Relaxed structures from a DFT study of one added water molecule (whole or as two hydroxyls) in amorphous In-Ga oxide (In:Ga = 3:1)

They can include metastable forms and reference structures, such as a clean host or a free molecule. Learned potentials proposed many of the starting structures, and made any amorphous part.

A periodic cell (Ga18H2In54O109), relaxed in r2SCAN:
183
Lattice="13.2832 0 0 0 13.2832 0 0 0 13.2832" pbc="T T T"
In 10.916 2.109 0.011
O 6.982 4.716 0.003
In 0.726 2.585 0.058
O 7.857 12.358 0.233
O 5.084 2.304 0.253
O 4.029 4.776 0.279
O 12.956 5.305 0.287
O 12.925 11.169 0.291
O 10.306 11.565 0.255
O 5.742 7.517 0.396
In 12.178 7.322 0.8
O 5.074 12.678 0.956
In 9.426 5.491 1.194
Ga 11.364 10.256 1.327
Ga 9.338 12.826 1.254
In 3.642 1.208 1.445
O 2.128 12.984 1.404
O 12.33 2.89 1.51
O 3.084 8.801 1.487
Ga 8.35 8.908 1.545
O 10.504 0.889 1.639
In 6.614 3.381 1.622
O 7.428 1.476 1.709
O 6.798 9.815 1.781
O 1.98 2.933 1.94
In 2.94 11.052 1.876
In 0.145 12.557 2.029
O 8.629 7.198 2.118
In 5.129 8.514 2.137
In 3.269 4.654 2.331
O 12.19 8.761 2.341
In 12.923 4.749 2.445
O 1.448 5.763 2.449
O 11.206 6.034 2.377
O 9.746 9.716 2.425
In 6.405 11.743 2.385
O 8.142 4.533 2.598
O 4.966 3.514 2.836
O 1.197 10.895 2.84
O 11.743 11.511 2.773
O 4.016 6.558 2.936
O 4.613 10.632 2.946
O 8.604 12.381 2.932
In 2.147 7.67 3.002
In 11.617 1.892 3.306
O 3.338 1.057 3.47
In 10.657 7.877 3.642
O 13.279 0.662 3.664
In 7.942 1.012 3.744
In 7.577 6.192 3.755
O 6.237 7.873 3.862
O 6.14 13.112 3.937
In 1.623 2.278 4.01
In 13.154 9.965 4.022
In 10.066 11.261 4.022
O 9.783 2.074 4.181
O 12.921 3.469 4.194
O 0.663 8.036 4.327
O 3.59 8.62 4.458
Ga 4.472 0.186 4.574
Ga 4.627 7.021 4.68
O 8.823 7.745 4.831
Ga 4.435 10.245 4.826
O 7.108 2.549 4.919
In 5.144 3.464 4.917
O 2.995 3.861 4.875
O 5.722 5.528 4.923
O 11.295 9.581 4.889
O 6.286 10.381 5.016
Ga 7.366 8.862 5.229
O 11.405 6.719 5.269
O 3.738 11.948 5.292
In 9.035 3.447 5.506
O 8.3 5.33 5.544
O 8.763 10.38 5.494
O 0.484 11.229 5.633
O 11.004 12.323 5.741
In 13.098 13.243 5.821
O 8.268 0.214 5.931
O 4.618 1.541 5.874
O 1.5 1.425 5.958
In 13.266 7.136 6.056
O 11.843 1.686 6.236
O 3.564 6.68 6.299
In 7.313 11.691 6.301
In 12.455 3.67 6.43
O 0.634 5.193 6.482
In 9.748 6.602 6.566
O 6.499 7.918 6.635
In 2.646 4.854 6.741
O 4.254 9.752 6.74
In 10.494 10.183 6.723
In 10.123 0.641 6.903
In 6.742 1.59 6.912
Ga 3.058 1.663 6.904
O 10.519 4.467 6.865
In 6.55 5.776 6.884
O 5.922 3.71 7.03
Ga 3.086 8.325 7.044
O 1.282 8.624 6.996
Ga 0.708 10.416 7.241
O 5.896 12.831 7.319
O 8.796 2.393 7.382
In 3.954 11.818 7.372
O 10.22 8.332 7.717
O 3.121 3.19 7.938
O 13.23 12.717 7.935
O 7.428 10.451 8.037
O 12.582 6.871 8.133
O 12.348 10.048 8.093
O 3.272 0.37 8.174
O 8.272 5.967 8.168
O 2.1 11.068 8.24
O 9.924 11.532 8.228
In 5.792 9.175 8.273
O 12.957 3.759 8.621
In 9.242 4.083 8.663
O 5.416 5.76 8.753
O 3.709 8.311 8.847
Ga 11.749 8.378 8.761
O 10.865 0.7 9.02
O 6.303 1.691 8.977
O 2.132 5.415 9.03
Ga 0.227 5.538 8.995
In 5.492 3.579 9.121
In 11.717 11.983 9.144
O 4.815 11.088 9.216
In 1.542 13.12 9.174
Ga 8.533 11.006 9.361
H 11.076 6.001 9.462
In 5.871 13.009 9.528
Ga 7.086 6.333 9.822
O 6.753 8.21 9.814
In 12.084 2.267 9.892
In 2.083 3.338 9.865
O 7.935 12.673 9.915
O 0.861 1.635 10.024
O 7.386 4.346 9.994
O 10.534 5.371 9.953
In 3.853 6.536 9.984
In 3.001 10.179 9.956
O 9.902 2.893 10.282
In 9.174 0.919 10.483
O 11.597 8.476 10.536
H 9.322 6.184 10.562
O 4.075 3.505 10.658
O 13.158 5.751 10.78
O 2.41 12.213 10.779
O 1.44 9.315 10.94
O 9.285 10.357 10.899
O 8.584 6.676 11.012
O 12.426 11.61 11.007
O 5.67 6.374 11.265
O 5.276 13.264 11.482
O 4.276 9.415 11.565
In 9.87 8.29 11.704
In 8.149 3.753 11.799
O 3.005 6.841 11.832
In 6.217 8.544 11.831
In 12.92 9.622 11.831
O 6.593 10.616 11.836
O 10.685 0.521 11.924
O 12.314 2.972 11.903
In 11.527 4.972 11.881
O 7.916 1.733 11.978
O 1.852 3.891 12.025
In 1.26 5.929 12.33
In 4.754 11.457 12.302
Ga 8.322 10.892 12.425
Ga 3.707 3.207 12.469
Ga 11.797 12.429 12.575
In 1.737 12.833 12.589
In 2.589 8.768 12.689
O 2.613 1.582 12.822
O 10.512 6.545 12.908
Ga 5.453 5.815 13.005
O 8.367 9.034 12.986
In 6.481 0.712 13.086
O 9.845 3.925 13.067
O 0.657 7.918 13.11
O 11.306 9.077 13.111
O 2.849 10.985 13.093
O 13.161 0.471 13.278

A periodic cell (Ga18H2In54O109), relaxed in HSE06:
183
Lattice="13.2832 0 0 0 13.2832 0 0 0 13.2832" pbc="T T T"
In 10.921 2.122 0.007
In 0.727 2.575 0.048
O 7.888 12.358 0.226
O 5.064 2.278 0.264
O 4.021 4.764 0.265
O 12.966 5.314 0.281
O 12.964 11.182 0.282
O 10.357 11.584 0.292
O 5.724 7.509 0.39
In 12.194 7.328 0.799
O 5.099 12.672 0.948
In 9.468 5.502 1.217
Ga 11.38 10.259 1.34
Ga 9.361 12.825 1.261
In 3.639 1.169 1.428
O 2.132 12.953 1.411
O 12.339 2.896 1.492
O 3.086 8.78 1.484
O 10.48 0.929 1.637
In 6.608 3.386 1.625
Ga 8.372 8.917 1.578
O 7.414 1.493 1.716
O 6.812 9.804 1.83
O 1.976 2.936 1.942
In 2.925 11.012 1.88
In 0.154 12.548 2.046
O 8.678 7.209 2.148
In 5.134 8.503 2.14
In 3.272 4.649 2.31
O 12.187 8.753 2.346
In 12.943 4.743 2.433
O 11.239 6.029 2.376
O 9.764 9.732 2.449
In 6.399 11.733 2.387
O 1.459 5.753 2.461
O 8.129 4.569 2.565
O 4.986 3.571 2.847
O 11.761 11.508 2.785
O 4.013 6.549 2.944
O 4.608 10.626 2.937
O 1.196 10.888 2.852
O 8.627 12.396 2.939
In 2.16 7.654 3.01
In 11.611 1.906 3.287
O 3.363 1.065 3.449
O 13.258 0.67 3.649
In 10.662 7.893 3.649
In 7.947 1.016 3.739
In 7.587 6.198 3.756
O 6.242 7.856 3.859
O 6.149 13.109 3.917
In 1.628 2.268 3.991
In 13.162 9.96 4.034
In 10.081 11.274 4.036
O 9.784 2.09 4.187
O 12.909 3.466 4.176
O 0.68 8.041 4.324
O 3.615 8.617 4.452
Ga 4.484 0.189 4.562
Ga 4.628 7.01 4.682
O 8.826 7.752 4.843
Ga 4.451 10.243 4.826
O 7.106 2.54 4.919
In 5.148 3.469 4.921
O 3.001 3.832 4.888
O 5.723 5.529 4.948
O 11.303 9.598 4.893
O 6.298 10.377 5.032
Ga 7.364 8.855 5.239
O 11.409 6.75 5.273
O 3.769 11.949 5.291
In 9.016 3.447 5.51
O 8.301 5.332 5.533
O 8.774 10.392 5.504
O 0.47 11.243 5.633
O 11 12.346 5.751
In 13.093 13.252 5.821
O 1.511 1.397 5.914
O 4.624 1.541 5.861
O 8.266 0.218 5.955
In 13.273 7.142 6.051
O 11.855 1.696 6.256
O 3.538 6.676 6.292
In 7.324 11.689 6.314
In 12.43 3.688 6.414
O 0.622 5.193 6.448
In 9.749 6.598 6.554
O 6.496 7.914 6.642
In 2.622 4.849 6.716
O 4.254 9.754 6.742
In 10.495 10.168 6.726
In 10.128 0.667 6.896
In 6.74 1.589 6.91
Ga 3.053 1.669 6.875
O 10.502 4.479 6.851
In 6.552 5.772 6.891
O 5.933 3.708 7.04
Ga 3.082 8.328 7.036
O 1.285 8.642 6.967
Ga 0.711 10.428 7.237
O 5.901 12.826 7.321
O 8.796 2.409 7.377
In 3.957 11.824 7.37
O 10.24 8.314 7.703
O 3.083 3.192 7.905
O 13.247 12.714 7.939
O 3.253 0.37 8.14
O 12.623 6.891 8.136
O 12.356 10.046 8.085
O 7.42 10.459 8.051
O 8.265 5.955 8.165
O 2.107 11.07 8.235
In 5.785 9.185 8.262
O 9.948 11.486 8.251
O 12.886 3.786 8.593
In 9.244 4.087 8.666
O 5.414 5.745 8.762
O 3.695 8.311 8.838
Ga 11.758 8.379 8.76
O 10.872 0.695 9.017
O 6.284 1.687 8.961
O 2.115 5.393 9.044
Ga 0.211 5.527 9
In 5.521 3.58 9.134
In 11.732 11.988 9.13
O 4.804 11.1 9.215
In 1.549 13.143 9.169
Ga 8.541 11.008 9.365
H 11.051 5.998 9.512
In 5.889 13.008 9.522
Ga 7.083 6.339 9.823
O 6.696 8.203 9.809
In 12.079 2.287 9.871
In 2.116 3.335 9.856
O 7.95 12.682 9.9
O 0.858 1.674 9.962
O 7.398 4.357 10.016
O 10.508 5.363 9.987
In 3.845 6.545 9.962
In 2.987 10.191 9.95
O 9.895 2.876 10.26
In 9.192 0.907 10.498
O 11.58 8.499 10.531
H 9.309 6.208 10.578
O 4.087 3.455 10.653
O 13.138 5.742 10.78
O 2.364 12.225 10.785
O 9.231 10.347 10.919
O 8.583 6.735 10.993
O 1.433 9.35 10.957
O 12.381 11.606 11.007
O 5.652 6.372 11.264
O 5.314 13.231 11.48
O 4.241 9.42 11.55
In 9.876 8.307 11.727
In 8.146 3.733 11.81
O 2.979 6.843 11.795
In 6.152 8.522 11.816
In 12.909 9.637 11.821
O 10.678 0.528 11.948
O 12.305 2.973 11.89
In 11.527 4.973 11.897
O 6.551 10.563 11.918
O 7.907 1.724 11.966
O 1.852 3.878 12.018
In 1.253 5.918 12.304
In 4.743 11.458 12.311
Ga 8.282 10.867 12.444
Ga 3.702 3.185 12.469
Ga 11.804 12.436 12.584
In 1.714 12.799 12.609
In 2.575 8.758 12.681
O 2.597 1.564 12.83
O 10.521 6.55 12.919
Ga 5.447 5.801 12.998
O 8.407 9.047 13.032
In 6.49 0.708 13.094
O 9.839 3.934 13.068
O 0.662 7.902 13.098
O 11.332 9.084 13.118
O 2.863 10.98 13.103
O 13.168 0.473 13.28
O 6.943 4.674 13.264

A periodic cell (Ga18H2In54O109), relaxed in r2SCAN:
183
Lattice="13.2832 0 0 0 13.2832 0 0 0 13.2832" pbc="T T T"
O 6.937 4.687 0.012
O 13.211 0.344 0.071
In 0.728 2.583 0.136
O 7.978 12.474 0.076
In 10.899 2.02 0.185
O 5.121 2.289 0.239
O 4.005 4.775 0.287
O 13.053 5.143 0.31
O 12.926 11.024 0.318
O 10.293 11.4 0.269
O 5.755 7.497 0.359
In 12.293 7.191 0.854
O 5.228 12.66 0.944
Ga 9.383 12.737 1.246
In 9.532 5.367 1.336
Ga 11.415 10.113 1.322
In 3.807 1.052 1.411
Ga 8.415 8.852 1.419
O 2.195 12.92 1.427
O 3.086 8.773 1.458
O 12.287 2.803 1.619
In 6.622 3.4 1.633
O 6.854 9.792 1.624
O 7.482 1.513 1.684
O 10.569 0.718 1.774
In 2.934 10.966 1.839
O 1.763 3.11 2.043
O 8.597 7.127 1.998
In 5.167 8.483 2.092
In 0.172 12.517 2.053
In 3.243 4.683 2.35
O 11.296 5.956 2.43
O 12.274 8.676 2.364
O 9.778 9.606 2.41
In 6.435 11.655 2.445
In 13.042 4.628 2.492
O 1.437 5.842 2.505
O 8.155 4.49 2.679
O 4.965 3.563 2.829
O 11.779 11.414 2.761
O 4.03 6.59 2.919
O 4.636 10.556 2.881
O 1.239 10.875 2.895
O 8.562 12.302 2.894
In 2.143 7.716 3.034
O 3.377 1.116 3.413
In 11.63 1.811 3.427
In 10.719 7.838 3.646
O 0.032 0.597 3.715
In 7.946 0.995 3.711
In 7.585 6.206 3.735
O 6.253 7.898 3.839
O 6.121 13.116 3.909
In 1.64 2.253 4.042
In 10.073 11.207 3.977
In 13.159 9.981 4.069
O 9.758 2.074 4.176
O 12.928 3.401 4.281
O 0.714 8.095 4.422
O 3.58 8.625 4.474
Ga 4.457 0.206 4.562
Ga 4.635 7.037 4.663
O 8.847 7.721 4.764
Ga 4.442 10.239 4.781
O 7.086 2.523 4.898
In 5.152 3.506 4.91
O 2.995 3.89 4.853
O 5.749 5.574 4.91
O 11.295 9.558 4.887
O 6.304 10.381 4.892
O 11.44 6.649 5.242
Ga 7.416 8.869 5.192
O 3.706 11.935 5.204
In 8.989 3.427 5.502
O 8.758 10.373 5.485
O 8.309 5.335 5.552
O 10.993 12.322 5.643
O 0.446 11.201 5.739
O 4.583 1.569 5.843
O 8.239 0.209 5.888
In 13.079 13.221 5.875
O 1.515 1.404 5.993
In 13.26 7.137 6.085
In 7.255 11.697 6.207
O 11.788 1.639 6.283
O 3.587 6.696 6.308
In 12.448 3.642 6.437
O 0.626 5.192 6.472
In 9.791 6.567 6.534
O 6.568 7.969 6.637
In 2.63 4.876 6.714
O 4.283 9.763 6.71
In 10.518 10.237 6.711
In 10.067 0.571 6.936
In 6.698 1.567 6.881
Ga 3.079 1.674 6.942
O 10.505 4.428 6.876
In 6.588 5.822 6.883
O 5.943 3.777 6.97
Ga 3.102 8.342 7.048
O 1.291 8.604 7.088
O 5.8 12.785 7.191
Ga 0.647 10.353 7.339
In 3.873 11.791 7.304
O 8.754 2.354 7.398
O 10.293 8.329 7.554
O 3.128 3.231 7.931
O 7.436 10.499 8.012
O 13.099 12.786 8.024
O 12.565 6.877 8.122
O 9.919 11.786 8.066
O 3.238 0.333 8.173
O 8.346 5.971 8.196
O 12.263 10.066 8.193
In 5.817 9.189 8.28
O 2.053 11.074 8.275
O 13.001 3.739 8.573
In 9.197 4.046 8.625
O 5.454 5.805 8.739
O 5.836 1.708 8.762
Ga 11.648 8.325 8.803
O 3.782 8.351 8.845
Ga 0.166 5.532 8.977
In 5.417 3.647 9.057
O 2.091 5.447 9.062
O 4.802 11.107 9.181
Ga 8.414 11.466 9.165
In 1.486 13.123 9.173
O 10.782 0.824 9.26
In 11.619 12.016 9.267
O 7.778 13.151 9.414
In 5.634 13.102 9.455
O 6.883 8.147 9.785
H 8.212 8.659 9.799
In 12.145 2.329 9.921
In 2.096 3.37 9.863
O 7.363 4.174 9.872
Ga 7.195 6.21 9.876
O 0.897 1.661 10.027
In 3.878 6.551 9.957
O 9.217 8.881 9.993
In 3.035 10.243 10.006
O 10.348 3.648 10.327
H 9.347 9.804 10.325
O 11.704 8.315 10.589
In 9.175 0.689 10.702
O 4.075 3.541 10.676
O 13.027 5.582 10.77
O 9.368 11.363 10.765
O 2.437 12.275 10.764
O 1.498 9.346 10.987
O 12.454 11.562 11.051
O 8.594 6.186 11.169
O 5.69 6.365 11.243
O 5.388 13.235 11.496
O 4.387 9.394 11.564
In 9.942 7.8 11.73
O 6.775 10.585 11.728
In 8.268 4.044 11.764
O 2.994 6.8 11.785
In 6.325 8.509 11.832
O 8.017 1.922 11.873
In 11.515 4.727 11.944
In 12.927 9.514 11.855
O 12.343 2.768 12.027
O 1.845 3.844 12.015
O 10.64 0.427 12.152
In 1.236 5.87 12.25
Ga 8.498 10.937 12.388
In 4.955 11.412 12.353
Ga 3.707 3.211 12.485
Ga 11.842 12.333 12.638
In 1.817 12.826 12.605
In 2.659 8.714 12.661
O 8.528 9.024 12.829
O 2.634 1.596 12.943
In 6.609 0.811 13.032
Ga 5.446 5.788 12.982
O 10.645 6.313 12.999
O 2.986 10.992 13.05
O 0.699 7.829 13.072
O 11.319 8.883 13.136
O 9.839 3.801 13.222

A periodic cell (Ga18H2In54O109), relaxed in HSE06:
183
Lattice="13.2832 0 0 0 13.2832 0 0 0 13.2832" pbc="T T T"
O 6.907 4.663 0.003
O 13.203 0.331 0.076
In 0.726 2.587 0.13
O 7.981 12.469 0.086
In 10.898 2.028 0.175
O 5.107 2.262 0.247
O 3.999 4.764 0.281
O 13.061 5.146 0.306
O 12.927 11.021 0.309
O 10.304 11.405 0.287
O 5.728 7.498 0.356
In 12.299 7.193 0.85
O 5.238 12.653 0.938
Ga 9.391 12.735 1.248
In 9.558 5.374 1.348
Ga 11.421 10.111 1.325
In 3.811 1.005 1.392
Ga 8.426 8.849 1.433
O 2.191 12.896 1.431
O 3.082 8.762 1.457
O 12.288 2.808 1.6
In 6.617 3.404 1.638
O 7.463 1.526 1.693
O 6.864 9.777 1.673
O 10.534 0.757 1.769
In 2.921 10.941 1.842
O 8.61 7.123 2.004
O 1.741 3.132 2.051
In 5.169 8.479 2.101
In 0.167 12.51 2.057
In 3.246 4.685 2.339
O 11.317 5.955 2.425
O 12.27 8.67 2.366
O 9.788 9.604 2.424
In 6.436 11.651 2.437
In 13.06 4.625 2.482
O 1.448 5.839 2.521
O 8.152 4.51 2.659
O 4.983 3.619 2.841
O 11.778 11.416 2.759
O 4.027 6.59 2.93
O 4.632 10.556 2.876
O 1.229 10.874 2.891
O 8.573 12.307 2.899
In 2.155 7.706 3.044
O 3.392 1.123 3.387
In 11.619 1.826 3.399
O 0.007 0.606 3.697
In 7.947 0.995 3.707
In 7.593 6.208 3.737
In 10.731 7.853 3.654
O 6.257 7.883 3.842
O 6.124 13.114 3.884
In 1.641 2.247 4.02
In 10.078 11.206 3.98
In 13.165 9.983 4.073
O 9.764 2.065 4.205
O 12.906 3.399 4.266
O 0.723 8.104 4.416
Ga 4.464 0.21 4.544
O 3.601 8.627 4.476
Ga 4.638 7.032 4.669
O 8.851 7.723 4.764
Ga 4.457 10.242 4.785
O 7.088 2.516 4.897
In 5.159 3.514 4.915
O 3.005 3.865 4.864
O 5.751 5.578 4.936
O 11.302 9.577 4.888
O 6.316 10.375 4.906
Ga 7.418 8.862 5.2
O 3.737 11.939 5.212
O 11.445 6.687 5.254
In 8.974 3.428 5.506
O 8.311 5.337 5.546
O 8.767 10.375 5.499
O 10.987 12.334 5.638
O 0.435 11.218 5.733
O 4.592 1.567 5.827
O 8.227 0.205 5.899
O 1.525 1.39 5.948
In 13.077 13.233 5.866
In 13.276 7.144 6.081
In 7.262 11.689 6.219
O 11.802 1.639 6.318
O 3.565 6.695 6.305
In 12.426 3.656 6.418
O 0.621 5.193 6.435
In 9.789 6.572 6.525
In 2.614 4.872 6.69
O 6.577 7.966 6.65
O 4.293 9.769 6.718
In 10.524 10.233 6.714
In 10.067 0.579 6.897
In 6.696 1.566 6.875
Ga 3.075 1.683 6.909
O 10.49 4.437 6.857
In 6.593 5.816 6.894
O 5.96 3.77 6.977
Ga 3.107 8.35 7.046
O 1.301 8.629 7.06
O 5.817 12.782 7.203
Ga 0.657 10.375 7.331
In 3.889 11.798 7.31
O 8.762 2.358 7.394
O 10.309 8.325 7.554
O 3.111 3.236 7.902
O 7.429 10.52 8.034
O 13.13 12.778 8.019
O 3.224 0.339 8.132
O 12.615 6.902 8.126
O 9.943 11.789 8.072
O 8.344 5.96 8.194
O 12.271 10.07 8.178
In 5.822 9.193 8.28
O 2.068 11.078 8.271
O 12.941 3.769 8.539
In 9.201 4.05 8.622
O 5.451 5.784 8.749
O 5.846 1.697 8.755
Ga 11.668 8.331 8.799
O 3.785 8.351 8.839
Ga 0.159 5.526 8.983
In 5.445 3.634 9.067
O 2.081 5.426 9.076
O 4.793 11.124 9.192
Ga 8.444 11.471 9.17
In 11.646 12.037 9.249
In 1.504 13.151 9.164
O 10.809 0.832 9.287
In 5.677 13.095 9.459
O 7.811 13.149 9.452
O 6.849 8.14 9.793
H 8.216 8.636 9.814
In 12.154 2.359 9.901
In 2.135 3.373 9.858
O 7.374 4.173 9.878
Ga 7.19 6.208 9.884
In 3.876 6.56 9.943
O 0.903 1.704 9.964
O 9.202 8.848 10.008
In 3.021 10.26 10.009
O 10.348 3.654 10.317
H 9.32 9.775 10.335
O 11.691 8.322 10.585
In 9.196 0.737 10.701
O 4.09 3.489 10.675
O 13.015 5.566 10.772
O 9.336 11.288 10.779
O 2.389 12.288 10.773
O 1.49 9.384 11.011
O 12.404 11.551 11.048
O 8.58 6.184 11.182
O 5.669 6.361 11.246
O 5.419 13.217 11.495
O 4.35 9.399 11.556
In 9.938 7.8 11.744
In 8.261 4.057 11.776
O 2.966 6.804 11.752
In 6.268 8.497 11.824
In 12.911 9.515 11.849
O 6.734 10.544 11.812
O 8.017 1.934 11.875
O 12.342 2.765 12.017
O 1.852 3.836 12.012
In 11.515 4.723 11.951
O 10.615 0.423 12.175
In 1.228 5.86 12.232
Ga 8.472 10.92 12.401
In 4.939 11.418 12.359
Ga 3.705 3.192 12.49
Ga 11.826 12.325 12.64
In 1.795 12.807 12.623
In 2.642 8.705 12.656
O 8.548 9.027 12.854
In 6.621 0.811 13.035
O 2.614 1.587 12.96
Ga 5.437 5.782 12.984
O 10.653 6.311 12.995
O 0.697 7.812 13.059
O 11.331 8.876 13.141
O 2.993 10.999 13.061
O 9.842 3.811 13.222
